Relaxed structures from a DFT study of interstitial C at the C core of the basal 90° Shockley partial in SiC (P63mc)

They can include metastable forms and reference structures, such as a clean host or a free molecule. Learned potentials proposed many of the starting structures, and made any amorphous part.

The defect in the dipole's cell (C449Si448, charge -1, net moment 1 μB), relaxed in r2SCAN:
897
Lattice="19.5527 -20.1928 -1.5565 17.7566 20.1928 1.5522 0 0 12.3107" pbc="T T T"
C 17.569 -17.967 -0.017
Si 19.358 -17.341 -0.014
C 19.445 -15.448 -0.014
Si 15.933 -14.798 -0.013
Si 21.232 -14.818 -0.014
C 15.967 -12.91 -0.012
C 21.278 -12.916 -0.014
Si 14.203 -12.28 -0.01
Si 19.508 -12.287 -0.013
Si 24.843 -12.298 -0.019
C 14.207 -10.411 -0.01
C 19.521 -10.397 -0.012
C 24.862 -10.389 -0.014
Si 12.433 -9.798 -0.009
Si 17.744 -9.77 -0.011
Si 28.432 -9.759 -0.015
Si 23.082 -9.75 -0.013
C 12.424 -7.931 -0.012
C 17.73 -7.881 -0.011
C 23.08 -7.841 -0.01
C 28.445 -7.829 -0.009
Si 8.888 -7.334 -0.009
Si 14.186 -7.299 -0.01
Si 19.496 -7.243 -0.011
Si 24.861 -7.194 -0.009
Si 30.238 -7.208 -0.017
C 8.898 -5.478 -0.012
C 14.157 -5.433 -0.012
C 19.451 -5.356 -0.011
C 24.836 -5.283 -0.005
C 30.265 -5.289 -0.021
Si 10.674 -4.912 -0.019
Si 5.429 -4.779 -0.001
Si 15.897 -4.761 -0.01
Si 21.212 -4.706 -0.011
Si 32.086 -4.692 -0.012
Si 26.624 -4.616 0.03
C 10.701 -3.099 -0.03
C 5.513 -2.888 0.007
C 15.811 -2.875 -0.011
C 21.103 -2.812 -0.015
C 32.166 -2.786 -0.018
Si 9.025 -2.409 0.031
Si 14.029 -2.277 -0.008
Si 3.793 -2.222 0.005
Si 19.283 -2.201 -0.011
Si 24.648 -2.113 0.01
Si 30.378 -2.109 -0.03
C 13.836 -0.393 0.001
C 3.965 -0.325 0.006
C 19.079 -0.316 -0.013
C 36.003 -0.304 -0.011
C 26.57 -2.682 0.09
C 9.628 -0.611 0.397
Si 27.168 0.539 0.37
C 11.027 -0.612 1.269
Si 25.079 0.538 1.402
C 20.216 -17.976 1.529
Si 22.021 -17.354 1.532
C 22.105 -15.458 1.527
C 16.799 -15.435 1.525
Si 18.576 -14.808 1.524
Si 23.904 -14.836 1.525
C 13.322 -12.887 1.529
C 18.619 -12.914 1.525
C 23.945 -12.926 1.523
Si 16.853 -12.285 1.526
Si 22.172 -12.288 1.525
C 11.549 -10.415 1.532
C 16.862 -10.405 1.527
C 22.189 -10.389 1.526
C 27.537 -10.402 1.524
Si 9.774 -9.804 1.533
Si 15.087 -9.785 1.53
Si 20.408 -9.76 1.527
Si 25.759 -9.747 1.525
C 9.772 -7.941 1.529
C 15.073 -7.907 1.53
C 20.397 -7.863 1.529
C 25.765 -7.826 1.529
Si 11.545 -7.339 1.534
Si 16.834 -7.266 1.529
Si 22.171 -7.223 1.528
Si 27.552 -7.185 1.534
C 11.538 -5.489 1.534
C 6.276 -5.43 1.535
C 16.792 -5.388 1.528
C 22.128 -5.33 1.529
C 27.562 -5.266 1.546
Si 8.05 -4.842 1.535
Si 13.28 -4.819 1.529
Si 18.541 -4.731 1.529
Si 23.899 -4.673 1.532
Si 29.389 -4.656 1.532
C 8.106 -2.979 1.538
C 13.239 -2.952 1.527
C 2.899 -2.854 1.544
C 18.437 -2.842 1.527
C 23.785 -2.78 1.533
C 29.458 -2.759 1.532
Si 11.485 -2.406 1.498
Si 6.417 -2.26 1.532
Si 16.633 -2.228 1.538
Si 21.948 -2.174 1.53
Si 33.12 -2.176 1.525
C 6.603 -0.362 1.525
C 1.332 -0.311 1.544
C 16.429 -0.346 1.533
C 21.702 -0.292 1.527
C 33.357 -0.283 1.498
Si 8.413 0.25 1.512
Si 3.134 0.314 1.549
Si 19.9 0.325 1.534
Si 35.156 0.335 1.52
Si 29.924 0.393 1.522
C 8.724 2.132 1.477
C 14.349 2.135 1.54
C 3.324 2.206 1.542
C 19.72 2.218 1.537
C 24.906 2.389 1.55
Si 10.612 2.678 1.504
Si 5.141 2.822 1.536
Si 16.121 2.794 1.542
Si 21.461 2.866 1.537
Si 31.851 2.892 1.542
C 10.62 4.616 1.52
C 5.224 4.719 1.535
C 16.045 4.691 1.538
C 21.388 4.751 1.544
C 31.915 4.776 1.542
Si 7.032 5.328 1.519
Si 12.422 5.265 1.536
Si 17.817 5.343 1.542
Si 28.42 5.458 1.549
C 7.064 7.245 1.531
C 12.421 7.197 1.539
C 17.786 7.243 1.544
C 28.421 7.321 1.546
Si 10.642 7.845 1.536
Si 15.997 7.852 1.544
Si 21.336 7.892 1.547
C 10.654 9.768 1.541
C 16.002 9.754 1.546
C 21.33 9.773 1.547
C 26.643 9.78 1.548
Si 14.226 10.392 1.544
Si 19.559 10.399 1.546
Si 24.869 10.395 1.549
C 14.254 12.303 1.547
C 19.58 12.293 1.548
C 24.872 12.265 1.548
Si 16.044 12.926 1.547
Si 21.357 12.914 1.549
C 16.102 14.822 1.549
Si 16.259 17.993 1.55
Si 27.665 -2.092 1.606
Si 14.577 0.23 1.587
C 30.077 2.287 1.557
Si 26.656 2.993 1.601
C 26.659 4.849 1.575
Si 23.139 5.408 1.552
C 23.114 7.288 1.551
Si 26.647 7.92 1.553
C 21.406 14.798 1.551
Si 17.899 15.452 1.551
C 18.009 17.349 1.554
C 28.155 -0.239 1.735
Si 8.975 -2.301 3.05
Si 24.689 -2.117 3.042
C 9.087 -0.412 3.027
C 30.818 -0.25 3.013
C 24.416 -0.235 2.998
Si 22.558 0.362 3.045
Si 32.56 0.359 3.049
Si 7.856 2.782 3.045
C 17.564 -17.965 3.062
Si 19.354 -17.339 3.065
C 19.441 -15.446 3.064
Si 15.943 -14.785 3.065
Si 21.229 -14.816 3.064
C 15.974 -12.902 3.066
C 21.276 -12.915 3.063
Si 14.206 -12.282 3.069
Si 19.506 -12.287 3.065
Si 24.845 -12.297 3.061
C 14.209 -10.413 3.07
C 19.52 -10.397 3.066
C 24.863 -10.388 3.064
Si 12.435 -9.803 3.071
Si 17.743 -9.771 3.068
Si 28.432 -9.757 3.065
Si 23.082 -9.749 3.065
C 12.428 -7.94 3.071
C 17.728 -7.882 3.069
C 23.08 -7.84 3.067
C 28.445 -7.828 3.074
Si 8.897 -7.335 3.068
Si 14.185 -7.297 3.071
Si 19.494 -7.243 3.068
Si 24.862 -7.195 3.067
Si 30.238 -7.207 3.075
C 8.909 -5.48 3.064
C 14.157 -5.43 3.072
C 19.448 -5.357 3.069
C 24.839 -5.286 3.068
C 30.267 -5.289 3.083
Si 10.666 -4.86 3.069
Si 5.433 -4.774 3.073
Si 15.898 -4.761 3.07
Si 21.208 -4.708 3.068
Si 32.093 -4.699 3.073
Si 26.627 -4.618 3.074
C 10.68 -2.999 3.07
C 5.527 -2.88 3.075
C 15.809 -2.889 3.072
C 21.095 -2.817 3.067
C 32.186 -2.804 3.077
C 26.578 -2.686 3.077
Si 14.018 -2.253 3.074
Si 3.803 -2.222 3.081
Si 19.276 -2.203 3.069
Si 30.416 -2.113 3.068
C 13.774 -0.447 3.077
C 3.987 -0.326 3.087
C 19.06 -0.32 3.066
C 35.995 -0.302 3.071
Si 10.951 0.12 3.074
Si 0.496 0.324 3.087
Si 5.794 0.283 3.091
Si 17.248 0.292 3.073
C 11.459 2.019 3.059
C 6.018 2.175 3.076
C 17.057 2.189 3.071
C 22.351 2.249 3.078
C 32.703 2.253 3.074
C 27.521 2.377 3.147
Si 13.348 2.65 3.069
Si 18.809 2.834 3.072
Si 24.065 2.933 3.099
Si 34.477 2.869 3.073
Si 29.27 2.998 3.092
C 13.316 4.606 3.073
C 7.914 4.684 3.06
C 18.728 4.724 3.077
C 24.024 4.805 3.101
C 29.294 4.849 3.083
Si 9.73 5.275 3.067
Si 15.112 5.287 3.076
Si 20.488 5.373 3.081
Si 25.776 5.448 3.109
Si 31.064 5.433 3.081
C 9.745 7.208 3.075
C 15.099 7.209 3.079
C 20.456 7.264 3.084
C 25.765 7.315 3.095
Si 13.316 7.839 3.078
Si 7.968 7.87 3.074
Si 18.673 7.874 3.082
Si 23.99 7.911 3.09
Si 29.307 7.917 3.085
C 13.326 9.754 3.081
C 18.671 9.765 3.084
C 23.985 9.779 3.087
Si 11.551 10.413 3.08
Si 16.896 10.393 3.083
Si 22.214 10.402 3.086
C 11.571 12.34 3.084
C 16.924 12.295 3.085
C 22.227 12.285 3.087
Si 13.369 12.946 3.083
Si 18.706 12.922 3.086
Si 24.002 12.89 3.087
C 13.417 14.848 3.085
C 18.764 14.814 3.089
Si 20.552 15.443 3.09
Si 15.227 15.465 3.087
C 15.332 17.364 3.087
Si 18.916 17.985 3.094
Si 27.873 0.565 3.441
Si 8.392 0.244 4.533
Si 29.966 0.539 4.47
C 20.215 -17.975 4.602
Si 22.017 -17.351 4.606
C 22.102 -15.455 4.602
C 16.795 -15.437 4.603
Si 18.573 -14.808 4.603
Si 23.901 -14.833 4.599
C 13.319 -12.894 4.608
C 18.618 -12.914 4.604
C 23.942 -12.924 4.599
Si 16.853 -12.284 4.606
Si 22.17 -12.287 4.601
C 11.551 -10.416 4.61
C 16.861 -10.404 4.608
C 22.189 -10.388 4.604
C 27.536 -10.399 4.602
Si 9.776 -9.808 4.61
Si 15.087 -9.782 4.609
Si 20.408 -9.759 4.605
Si 25.759 -9.744 4.603
C 9.775 -7.948 4.605
C 15.073 -7.904 4.611
C 20.399 -7.861 4.606
C 25.764 -7.823 4.607
Si 11.544 -7.335 4.606
Si 16.833 -7.264 4.609
Si 22.174 -7.219 4.606
Si 27.548 -7.175 4.613
C 11.534 -5.482 4.606
C 6.278 -5.434 4.607
C 16.79 -5.386 4.612
C 22.135 -5.324 4.606
C 27.54 -5.241 4.624
Si 8.053 -4.843 4.593
Si 13.272 -4.808 4.611
Si 18.539 -4.73 4.608
Si 23.91 -4.666 4.605
Si 29.344 -4.605 4.608
C 8.109 -2.977 4.568
C 2.905 -2.852 4.621
C 13.221 -2.935 4.619
C 18.433 -2.841 4.609
C 23.82 -2.764 4.596
C 29.341 -2.631 4.603
Si 11.46 -2.378 4.649
Si 6.42 -2.267 4.617
Si 16.628 -2.226 4.605
Si 21.96 -2.171 4.598
Si 33.131 -2.177 4.607
C 1.36 -0.311 4.63
C 16.421 -0.345 4.614
C 21.704 -0.292 4.574
C 33.358 -0.284 4.604
Si 14.563 0.234 4.571
Si 3.182 0.309 4.648
Si 19.899 0.325 4.592
Si 35.155 0.336 4.613
Si 25.12 0.389 4.598
C 8.736 2.128 4.583
C 14.357 2.139 4.598
C 3.344 2.201 4.633
C 19.715 2.218 4.609
C 24.953 2.288 4.631
C 30.134 2.389 4.62
Si 10.621 2.685 4.609
Si 5.17 2.803 4.636
Si 16.125 2.795 4.602
Si 21.454 2.866 4.613
Si 31.884 2.934 4.615
C 10.625 4.622 4.614
C 5.233 4.708 4.623
C 16.048 4.693 4.612
C 21.385 4.753 4.619
C 31.934 4.805 4.618
Si 7.039 5.325 4.612
Si 12.428 5.269 4.61
Si 17.819 5.344 4.614
Si 23.132 5.421 4.627
Si 28.42 5.447 4.632
C 7.066 7.245 4.615
C 12.424 7.201 4.616
C 17.788 7.244 4.619
C 23.11 7.296 4.627
C 28.422 7.314 4.626
Si 10.644 7.849 4.613
Si 15.999 7.854 4.615
Si 21.334 7.895 4.623
Si 26.648 7.918 4.631
C 10.655 9.771 4.618
C 16.003 9.755 4.618
C 21.329 9.774 4.624
C 26.644 9.777 4.626
Si 14.227 10.395 4.618
Si 19.558 10.401 4.622
Si 24.871 10.395 4.625
C 14.254 12.306 4.622
C 19.58 12.295 4.624
C 24.876 12.267 4.624
Si 16.044 12.927 4.623
Si 21.358 12.916 4.626
C 16.102 14.823 4.625
C 21.408 14.802 4.628
Si 17.9 15.453 4.628
C 18.009 17.352 4.632
Si 16.257 17.994 4.628
Si 27.384 -2.062 4.672
C 6.608 -0.369 4.653
Si 26.663 2.975 4.675
C 26.656 4.835 4.65
C 26.895 -0.231 4.798
C 10.961 -0.577 4.912
C 9.483 -0.566 5.731
C 17.565 -17.966 6.136
Si 19.353 -17.339 6.138
C 19.441 -15.446 6.14
Si 15.932 -14.798 6.142
Si 21.227 -14.815 6.139
C 15.967 -12.91 6.144
C 21.275 -12.914 6.14
Si 14.203 -12.281 6.145
Si 19.506 -12.286 6.142
Si 24.843 -12.294 6.137
C 14.206 -10.411 6.147
C 19.521 -10.396 6.143
C 24.862 -10.386 6.141
Si 12.432 -9.798 6.15
Si 17.744 -9.769 6.145
Si 28.433 -9.755 6.141
Si 23.082 -9.748 6.142
C 17.73 -7.881 6.147
C 23.08 -7.84 6.145
C 28.445 -7.826 6.147
Si 8.892 -7.345 6.14
Si 14.183 -7.292 6.15
Si 19.496 -7.242 6.145
Si 24.861 -7.193 6.146
Si 30.238 -7.206 6.138
C 8.905 -5.499 6.128
C 19.451 -5.355 6.145
C 30.266 -5.288 6.134
Si 5.428 -4.793 6.146
Si 15.892 -4.756 6.148
Si 21.212 -4.705 6.144
Si 32.086 -4.692 6.143
C 5.515 -2.906 6.144
C 21.102 -2.811 6.14
C 32.166 -2.786 6.137
Si 8.998 -2.383 6.072
Si 19.282 -2.199 6.142
Si 30.378 -2.109 6.125
C 19.075 -0.315 6.142
C 24.238 -0.259 6.101
C 36.009 -0.304 6.144
C 30.639 -0.217 6.077
Si 17.254 0.301 6.141
Si 22.493 0.352 6.124
Si 32.491 0.369 6.121
C 11.669 2.121 6.13
C 17.056 2.196 6.146
C 22.341 2.248 6.148
Si 7.926 2.759 6.145
Si 13.45 2.774 6.134
Si 18.811 2.836 6.148
C 13.368 4.676 6.149
C 12.423 -7.93 6.151
C 14.151 -5.42 6.153
C 24.836 -5.282 6.151
Si 10.667 -4.894 6.156
Si 26.624 -4.616 6.185
C 10.679 -3.071 6.172
C 15.801 -2.869 6.152
C 26.57 -2.682 6.245
Si 14.015 -2.263 6.153
Si 3.808 -2.227 6.165
Si 24.648 -2.113 6.165
C 13.8 -0.381 6.158
C 4.052 -0.333 6.211
Si 12.003 0.22 6.192
Si 0.497 0.325 6.158
C 6.072 2.161 6.189
C 32.69 2.254 6.152
C 27.509 2.356 6.226
Si 24.059 2.937 6.153
Si 29.262 2.947 6.175
Si 34.47 2.866 6.154
C 7.934 4.676 6.151
C 18.73 4.726 6.154
C 24.021 4.807 6.159
C 29.287 4.818 6.169
Si 9.743 5.292 6.151
Si 15.144 5.324 6.15
Si 20.489 5.373 6.158
Si 25.776 5.446 6.182
Si 31.057 5.422 6.159
C 9.748 7.219 6.154
C 15.115 7.231 6.157
C 20.457 7.264 6.161
C 25.765 7.313 6.172
Si 13.326 7.849 6.152
Si 7.97 7.877 6.153
Si 18.675 7.875 6.158
Si 23.99 7.91 6.167
Si 29.307 7.917 6.163
C 13.331 9.759 6.156
C 18.671 9.766 6.16
C 23.984 9.777 6.164
Si 11.554 10.411 6.158
Si 16.896 10.394 6.158
Si 22.214 10.401 6.162
C 11.577 12.331 6.162
C 16.923 12.296 6.161
C 22.227 12.284 6.163
Si 13.373 12.944 6.163
Si 18.706 12.922 6.163
Si 24.002 12.888 6.162
C 13.423 14.845 6.166
C 18.764 14.814 6.166
Si 20.553 15.443 6.167
Si 15.231 15.464 6.166
C 15.339 17.362 6.168
Si 18.923 17.985 6.172
Si 5.922 0.26 6.253
Si 27.168 0.54 6.525
Si 9.464 0.217 7.439
C 8.088 -3.027 7.6
Si 25.079 0.538 7.557
C 8.963 2.119 7.61
C 20.208 -17.976 7.677
Si 22.01 -17.349 7.676
C 22.099 -15.453 7.676
C 16.798 -15.435 7.68
Si 18.575 -14.808 7.679
Si 23.898 -14.83 7.67
C 13.321 -12.887 7.685
C 18.618 -12.913 7.681
C 23.941 -12.922 7.674
Si 16.853 -12.285 7.682
Si 22.169 -12.286 7.678
C 11.548 -10.415 7.688
C 16.862 -10.405 7.683
C 22.188 -10.387 7.681
C 27.538 -10.399 7.679
Si 9.773 -9.802 7.691
Si 15.087 -9.784 7.685
Si 20.408 -9.759 7.682
Si 25.759 -9.746 7.68
C 9.77 -7.937 7.689
C 15.075 -7.905 7.685
C 20.398 -7.862 7.684
C 25.765 -7.825 7.684
Si 11.542 -7.331 7.694
Si 16.834 -7.263 7.685
Si 22.172 -7.222 7.684
Si 27.552 -7.184 7.69
C 11.529 -5.475 7.701
C 6.268 -5.444 7.687
C 16.792 -5.381 7.685
C 22.129 -5.329 7.684
C 27.562 -5.265 7.701
Si 8.046 -4.868 7.654
Si 13.263 -4.796 7.69
Si 18.542 -4.729 7.684
Si 23.9 -4.673 7.687
Si 29.389 -4.656 7.687
C 2.903 -2.862 7.698
C 13.2 -2.91 7.698
C 18.437 -2.838 7.683
C 23.786 -2.779 7.688
C 29.458 -2.759 7.687
Si 6.395 -2.345 7.697
Si 11.433 -2.31 7.692
Si 16.636 -2.223 7.685
Si 21.949 -2.173 7.684
Si 33.119 -2.176 7.679
C 1.341 -0.313 7.697
C 16.428 -0.339 7.69
C 21.702 -0.291 7.681
C 33.355 -0.283 7.651
Si 3.149 0.312 7.709
Si 14.615 0.275 7.695
Si 19.9 0.327 7.686
Si 35.153 0.335 7.671
Si 29.923 0.393 7.677
C 3.332 2.205 7.699
C 14.38 2.171 7.688
C 19.718 2.221 7.689
C 30.077 2.287 7.712
C 24.905 2.39 7.705
Si 5.158 2.813 7.697
Si 10.753 2.766 7.672
Si 16.147 2.814 7.688
Si 21.46 2.867 7.691
Si 31.851 2.891 7.697
C 5.229 4.716 7.692
C 10.679 4.67 7.686
C 16.06 4.709 7.692
C 21.388 4.753 7.698
C 26.658 4.849 7.73
C 31.914 4.776 7.698
Si 7.037 5.332 7.676
Si 12.462 5.312 7.689
Si 17.828 5.352 7.694
Si 23.139 5.408 7.707
Si 28.419 5.458 7.704
C 7.064 7.25 7.688
C 12.437 7.225 7.694
C 17.793 7.25 7.698
C 23.114 7.288 7.706
C 28.421 7.321 7.701
Si 10.649 7.855 7.693
Si 16.006 7.864 7.696
Si 21.337 7.892 7.701
Si 26.647 7.919 7.709
C 10.656 9.775 7.697
C 16.005 9.761 7.698
C 21.329 9.772 7.701
C 26.643 9.78 7.704
Si 14.227 10.396 7.698
Si 19.558 10.399 7.7
Si 24.868 10.393 7.702
C 14.254 12.305 7.701
C 19.578 12.292 7.702
C 24.872 12.262 7.701
Si 16.045 12.926 7.702
Si 21.356 12.91 7.702
C 16.103 14.822 7.704
C 21.404 14.793 7.704
Si 17.901 15.452 7.706
C 18.013 17.349 7.709
Si 16.262 17.993 7.705
Si 27.665 -2.092 7.761
C 11.228 -0.416 7.753
Si 26.656 2.993 7.756
C 6.754 -0.503 7.883
C 28.154 -0.239 7.891
C 8.262 -0.504 8.62
Si 8.839 -2.325 9.138
Si 7.923 2.747 9.146
C 17.563 -17.966 9.217
Si 19.352 -17.339 9.217
C 19.441 -15.447 9.218
Si 15.943 -14.785 9.221
Si 21.228 -14.815 9.216
C 15.974 -12.903 9.222
C 21.275 -12.914 9.218
Si 14.205 -12.283 9.224
Si 19.506 -12.286 9.22
Si 24.844 -12.298 9.212
C 14.209 -10.414 9.224
C 19.52 -10.397 9.222
C 24.863 -10.388 9.218
Si 12.435 -9.802 9.225
Si 17.743 -9.771 9.222
Si 28.432 -9.756 9.221
Si 23.082 -9.749 9.22
C 12.43 -7.94 9.223
C 17.729 -7.881 9.223
C 23.08 -7.841 9.222
C 28.445 -7.827 9.229
Si 8.889 -7.325 9.226
Si 14.186 -7.295 9.221
Si 19.496 -7.243 9.223
Si 24.862 -7.195 9.223
Si 30.238 -7.207 9.231
C 8.89 -5.463 9.219
C 14.157 -5.424 9.219
C 19.449 -5.356 9.223
C 24.839 -5.286 9.223
C 30.267 -5.289 9.239
Si 5.427 -4.799 9.237
Si 10.638 -4.832 9.217
Si 15.896 -4.756 9.223
Si 21.21 -4.707 9.223
Si 32.093 -4.7 9.229
Si 26.627 -4.618 9.23
C 10.599 -2.943 9.215
C 15.808 -2.867 9.224
C 21.096 -2.816 9.222
C 32.186 -2.804 9.232
C 26.578 -2.686 9.232
Si 14.024 -2.258 9.229
Si 3.8 -2.237 9.24
Si 19.28 -2.201 9.223
Si 24.69 -2.117 9.197
Si 30.416 -2.113 9.224
C 19.063 -0.318 9.219
C 30.817 -0.25 9.168
C 35.987 -0.303 9.22
C 24.416 -0.234 9.153
Si 0.482 0.325 9.231
Si 17.263 0.305 9.225
Si 22.558 0.363 9.199
Si 32.56 0.358 9.204
C 11.671 2.124 9.232
C 6.046 2.152 9.215
C 17.065 2.2 9.229
C 22.349 2.25 9.233
C 32.702 2.252 9.229
Si 13.456 2.782 9.236
Si 18.817 2.841 9.229
Si 34.475 2.869 9.228
Si 29.27 2.998 9.247
C 7.935 4.666 9.19
C 13.372 4.682 9.231
C 18.733 4.73 9.234
C 29.293 4.849 9.239
Si 9.748 5.284 9.221
Si 15.149 5.33 9.234
Si 20.491 5.375 9.237
Si 31.064 5.433 9.237
C 9.748 7.214 9.23
C 15.116 7.236 9.236
C 20.459 7.266 9.24
Si 7.97 7.875 9.227
Si 13.326 7.854 9.236
Si 18.677 7.877 9.238
Si 23.99 7.911 9.245
Si 29.306 7.916 9.241
C 13.329 9.764 9.238
C 18.672 9.766 9.239
C 23.984 9.778 9.242
Si 11.552 10.417 9.237
Si 16.897 10.396 9.239
Si 22.212 10.398 9.241
C 11.571 12.343 9.24
C 16.923 12.296 9.241
C 22.223 12.279 9.242
Si 13.37 12.947 9.239
Si 18.706 12.92 9.242
Si 23.997 12.881 9.24
C 13.417 14.849 9.24
C 18.764 14.811 9.244
Si 20.552 15.436 9.245
Si 15.228 15.464 9.242
C 15.331 17.363 9.24
Si 18.921 17.983 9.248
C 5.519 -2.92 9.25
C 13.801 -0.372 9.252
C 3.972 -0.337 9.251
Si 11.977 0.226 9.267
Si 5.773 0.257 9.275
C 27.521 2.377 9.303
Si 24.064 2.933 9.255
C 24.024 4.805 9.256
Si 25.776 5.449 9.264
C 25.765 7.315 9.251
Si 27.873 0.565 9.596
Si 8.36 0.251 10.369
Si 29.967 0.539 10.625
Si 23.901 -14.833 10.748
C 11.532 -5.48 10.739
C 21.705 -0.292 10.729
Si 19.902 0.326 10.749
C 8.752 2.117 10.694
Si 7.038 5.318 10.742
C 20.213 -17.976 10.755
Si 22.014 -17.35 10.754
C 22.103 -15.455 10.754
C 16.797 -15.438 10.759
Si 18.575 -14.81 10.759
C 13.318 -12.894 10.763
C 18.619 -12.915 10.76
C 23.944 -12.924 10.752
Si 16.854 -12.285 10.761
Si 22.171 -12.288 10.756
C 11.549 -10.414 10.764
C 16.862 -10.405 10.762
C 22.189 -10.389 10.759
C 27.536 -10.403 10.756
Si 9.773 -9.802 10.766
Si 15.088 -9.784 10.762
Si 20.409 -9.759 10.76
Si 25.759 -9.747 10.758
C 9.77 -7.937 10.762
C 15.075 -7.905 10.761
C 20.399 -7.861 10.761
C 25.764 -7.825 10.762
Si 11.543 -7.334 10.752
Si 16.834 -7.264 10.761
Si 22.174 -7.22 10.761
Si 27.547 -7.176 10.768
C 6.279 -5.431 10.773
C 16.792 -5.383 10.761
C 22.136 -5.324 10.761
C 27.54 -5.242 10.78
Si 8.048 -4.821 10.764
Si 13.277 -4.817 10.759
Si 18.542 -4.731 10.762
Si 23.911 -4.666 10.76
Si 29.344 -4.605 10.764
C 2.897 -2.859 10.776
C 8.106 -2.93 10.772
C 13.23 -2.946 10.755
C 18.437 -2.84 10.761
C 23.82 -2.764 10.751
C 29.341 -2.631 10.759
Si 11.47 -2.385 10.757
Si 6.403 -2.265 10.792
Si 16.64 -2.225 10.765
Si 21.961 -2.171 10.754
Si 33.13 -2.177 10.762
Si 27.384 -2.063 10.828
C 11.246 -0.517 10.797
C 6.611 -0.371 10.826
C 1.326 -0.312 10.772
C 16.442 -0.34 10.766
C 33.356 -0.285 10.759
Si 3.126 0.313 10.78
Si 14.637 0.274 10.779
Si 35.152 0.335 10.767
Si 25.119 0.389 10.753
C 3.326 2.205 10.766
C 14.387 2.17 10.775
C 19.715 2.22 10.767
C 24.953 2.288 10.786
C 30.135 2.389 10.776
Si 10.67 2.671 10.753
Si 5.152 2.816 10.755
Si 16.151 2.815 10.773
Si 21.455 2.867 10.77
Si 31.885 2.934 10.771
Si 26.663 2.975 10.83
C 10.637 4.615 10.762
C 5.227 4.715 10.758
C 16.061 4.708 10.772
C 21.386 4.754 10.776
C 26.656 4.835 10.806
C 31.934 4.805 10.774
Si 12.437 5.284 10.768
Si 17.829 5.352 10.775
Si 23.133 5.421 10.784
Si 28.419 5.447 10.788
C 7.066 7.241 10.76
C 12.425 7.209 10.771
C 17.793 7.249 10.776
C 23.11 7.296 10.784
C 28.421 7.314 10.782
Si 10.644 7.852 10.77
Si 16.005 7.863 10.776
Si 21.334 7.895 10.78
Si 26.648 7.919 10.787
C 10.655 9.773 10.774
C 16.005 9.761 10.778
C 21.328 9.774 10.781
C 26.643 9.78 10.782
Si 14.227 10.397 10.778
Si 19.557 10.399 10.78
Si 24.87 10.396 10.782
C 14.253 12.307 10.779
C 19.577 12.291 10.781
C 24.873 12.268 10.781
Si 16.044 12.927 10.78
Si 21.355 12.908 10.781
C 16.101 14.823 10.781
C 21.402 14.79 10.784
Si 17.899 15.451 10.782
C 18.007 17.35 10.783
Si 16.255 17.993 10.78
C 26.895 -0.231 10.953
C 9.83 -0.408 11.25
C 30.64 -0.218 12.233
C 24.238 -0.259 12.257
Si 12.051 0.2 12.304
Si 0.487 0.325 12.313
Si 5.772 0.294 12.324
Si 17.262 0.299 12.313
Si 22.493 0.352 12.281
Si 32.493 0.369 12.277
C 11.642 2.088 12.3
C 6.004 2.181 12.299
C 17.059 2.194 12.313
C 22.341 2.248 12.304
C 32.691 2.254 12.309
Si 7.848 2.76 12.25
Si 13.432 2.767 12.311
Si 18.813 2.835 12.311
Si 24.059 2.937 12.309
Si 29.262 2.947 12.33
Si 34.472 2.865 12.31
C 7.915 4.672 12.28
C 13.356 4.667 12.308
C 18.73 4.726 12.314
C 24.021 4.807 12.315
C 29.287 4.819 12.324
Si 9.729 5.275 12.294
Si 15.137 5.319 12.311
Si 20.49 5.373 12.317
Si 25.776 5.446 12.338
Si 31.057 5.422 12.315
C 9.744 7.209 12.305
C 15.111 7.227 12.312
C 20.457 7.264 12.319
C 25.765 7.313 12.327
Si 13.32 7.841 12.313
Si 7.968 7.869 12.303
Si 18.675 7.875 12.318
Si 23.99 7.91 12.323
Si 29.306 7.918 12.318
C 13.329 9.754 12.315
C 18.671 9.765 12.319
C 23.985 9.778 12.32
Si 11.553 10.409 12.315
Si 16.896 10.393 12.318
Si 22.214 10.401 12.319
C 11.577 12.329 12.318
C 16.922 12.295 12.319
C 22.227 12.285 12.32
Si 13.372 12.944 12.32
Si 18.705 12.92 12.32
Si 24.003 12.89 12.322
C 13.422 14.845 12.322
C 18.762 14.812 12.322
Si 20.55 15.438 12.323
Si 15.23 15.463 12.321
C 15.338 17.362 12.322
Si 18.914 17.983 12.324
C 27.509 2.356 12.382
